Relaxed crystal structures

InNbS2 (P-6m2), relaxed in r2SCAN:
{"group": "P-6m2", "cell": {"a": 3.361, "c": 8.244}, "sites": [["In", "1a", 0, 0, 0], ["Nb", "1b", 0, 0, 0.5], ["S", "2h", "1/3", "2/3", 0.3106]]}

In2NbS2 (R3m), relaxed in r2SCAN:
{"group": "R3m", "cell": {"a": 3.327, "c": 34.788}, "sites": [["Nb", "3a", 0, 0, 0], ["S", "3a", "1/3", "2/3", 0.0448], ["S", "3a", "1/3", "2/3", 0.9552], ["In", "3a", "1/3", "2/3", 0.123], ["In", "3a", "1/3", "2/3", 0.8769]]}

NbIn4S2 (P3m1), relaxed in r2SCAN:
{"group": "P3m1", "cell": {"a": 3.308, "c": 17.266}, "sites": [["Nb", "1a", 0, 0, 0], ["S", "1b", "1/3", "2/3", 0.0907], ["S", "1b", "1/3", "2/3", 0.9092], ["In", "1b", "1/3", "2/3", 0.2497], ["In", "1b", "1/3", "2/3", 0.7503], ["In", "1c", "2/3", "1/3", 0.4184], ["In", "1a", 0, 0, 0.5809]]}

NbIn7S2 (P-6m2), relaxed in r2SCAN:
{"group": "P-6m2", "cell": {"a": 3.325, "c": 25.327}, "sites": [["Nb", "1a", 0, 0, 0], ["S", "2h", "1/3", "2/3", 0.0614], ["In", "2h", "1/3", "2/3", 0.1696], ["In", "2i", "2/3", "1/3", 0.2852], ["In", "2g", 0, 0, 0.3939], ["In", "1d", "1/3", "2/3", 0.5]]}

Nb3In (Pm-3n), relaxed in r2SCAN:
{"group": "Pm-3n", "cell": {"a": 5.306}, "sites": [["In", "2a", 0, 0, 0], ["Nb", "6c", 0.25, 0, 0.5]]}

Nb3In (P4/mmm), relaxed in r2SCAN:
{"group": "P4/mmm", "cell": {"a": 3.435, "c": 6.391}, "sites": [["In", "1a", 0, 0, 0], ["Nb", "1b", 0, 0, 0.5], ["Nb", "2h", 0.5, 0.5, 0.271]]}

NbIn9 (P4/nmm), relaxed in r2SCAN:
{"group": "P4/nmm", "origin": 2, "cell": {"a": 3.078, "c": 52.87}, "sites": [["Nb", "2c", 0.25, 0.25, 0.0206], ["In", "2c", 0.25, 0.25, 0.9391], ["In", "2c", 0.25, 0.25, 0.1109], ["In", "2c", 0.25, 0.25, 0.8352], ["In", "2c", 0.25, 0.25, 0.2161], ["In", "2c", 0.25, 0.25, 0.7325], ["In", "2c", 0.25, 0.25, 0.3191], ["In", "2c", 0.25, 0.25, 0.6291], ["In", "2c", 0.25, 0.25, 0.4227], ["In", "2c", 0.25, 0.25, 0.526]]}

NbIn2 (P4/nmm), relaxed in r2SCAN:
{"group": "P4/nmm", "origin": 2, "cell": {"a": 2.98, "c": 15.305}, "sites": [["Nb", "2c", 0.25, 0.25, 0.0733], ["In", "2c", 0.25, 0.25, 0.7815], ["In", "2c", 0.25, 0.25, 0.3935]]}

NbIn8S (P-3m1), relaxed in r2SCAN:
{"group": "P-3m1", "cell": {"a": 3.295, "c": 52.736}, "sites": [["Nb", "2d", "1/3", "2/3", 0.0222], ["S", "2c", 0, 0, 0.0515], ["In", "2c", 0, 0, 0.106], ["In", "2d", "1/3", "2/3", 0.1604], ["In", "2d", "1/3", "2/3", 0.7877], ["In", "2c", 0, 0, 0.2645], ["In", "2d", "1/3", "2/3", 0.3167], ["In", "2d", "1/3", "2/3", 0.6308], ["In", "2c", 0, 0, 0.4215], ["In", "2d", "1/3", "2/3", 0.4738]]}

NbIn8S (P-3m1), relaxed in r2SCAN:
{"group": "P-3m1", "cell": {"a": 3.262, "c": 53.608}, "sites": [["Nb", "2d", "1/3", "2/3", 0.0227], ["S", "2d", "1/3", "2/3", 0.948], ["In", "2d", "1/3", "2/3", 0.8967], ["In", "2d", "1/3", "2/3", 0.1589], ["In", "2d", "1/3", "2/3", 0.7886], ["In", "2c", 0, 0, 0.2635], ["In", "2d", "1/3", "2/3", 0.3158], ["In", "2d", "1/3", "2/3", 0.6315], ["In", "2c", 0, 0, 0.4209], ["In", "2d", "1/3", "2/3", 0.4736]]}

Nb2In15S3 (P-6m2), relaxed in r2SCAN:
{"group": "P-6m2", "cell": {"a": 3.321, "c": 50.731}, "sites": [["S", "1c", "1/3", "2/3", 0], ["Nb", "2g", 0, 0, 0.0324], ["S", "2h", "1/3", "2/3", 0.0631], ["In", "2h", "1/3", "2/3", 0.1209], ["In", "2i", "2/3", "1/3", 0.1771], ["In", "2g", 0, 0, 0.2302], ["In", "2h", "1/3", "2/3", 0.2838], ["In", "2i", "2/3", "1/3", 0.3379], ["In", "2g", 0, 0, 0.3921], ["In", "2h", "1/3", "2/3", 0.4458], ["In", "1f", "2/3", "1/3", 0.5]]}

InSn4 (P6/mmm), relaxed in r2SCAN:
{"group": "P6/mmm", "cell": {"a": 3.233, "c": 15.1}, "sites": [["In", "1a", 0, 0, 0], ["Sn", "2e", 0, 0, 0.2003], ["Sn", "2e", 0, 0, 0.3999]]}

Nb2In2Pb13S3 (P-6m2), relaxed in r2SCAN:
{"group": "P-6m2", "cell": {"a": 3.428, "c": 53.568}, "sites": [["S", "1c", "1/3", "2/3", 0], ["Nb", "2g", 0, 0, 0.0302], ["S", "2h", "1/3", "2/3", 0.0585], ["In", "2h", "1/3", "2/3", 0.1124], ["Pb", "2i", "2/3", "1/3", 0.1691], ["Pb", "2g", 0, 0, 0.2225], ["Pb", "2h", "1/3", "2/3", 0.279], ["Pb", "2i", "2/3", "1/3", 0.3337], ["Pb", "2g", 0, 0, 0.3896], ["Pb", "2h", "1/3", "2/3", 0.4443], ["Pb", "1f", "2/3", "1/3", 0.5]]}

InBi (P6/mmm), relaxed in r2SCAN:
{"group": "P6/mmm", "cell": {"a": 3.316, "c": 6.332}, "sites": [["In", "1a", 0, 0, 0], ["Bi", "1b", 0, 0, 0.5]]}

InBi (P4/nmm), relaxed in r2SCAN:
{"group": "P4/nmm", "origin": 1, "cell": {"a": 4.854, "c": 5.368}, "sites": [["In", "2a", 0, 0, 0], ["Bi", "2c", 0, 0.5, 0.3541]]}

InBi (F-43m), relaxed in r2SCAN:
{"group": "F-43m", "cell": {"a": 6.757}, "sites": [["In", "4a", 0, 0, 0], ["Bi", "4c", 0.25, 0.25, 0.25]]}

Nb2Tl13In2S3 (P-6m2), relaxed in r2SCAN:
{"group": "P-6m2", "cell": {"a": 3.373, "c": 53.576}, "sites": [["S", "1c", "1/3", "2/3", 0], ["Nb", "2g", 0, 0, 0.0305], ["S", "2h", "1/3", "2/3", 0.0591], ["In", "2h", "1/3", "2/3", 0.1128], ["Tl", "2i", "2/3", "1/3", 0.1681], ["Tl", "2g", 0, 0, 0.2234], ["Tl", "2h", "1/3", "2/3", 0.279], ["Tl", "2i", "2/3", "1/3", 0.3347], ["Tl", "2g", 0, 0, 0.3899], ["Tl", "2h", "1/3", "2/3", 0.4453], ["Tl", "1f", "2/3", "1/3", 0.5]]}
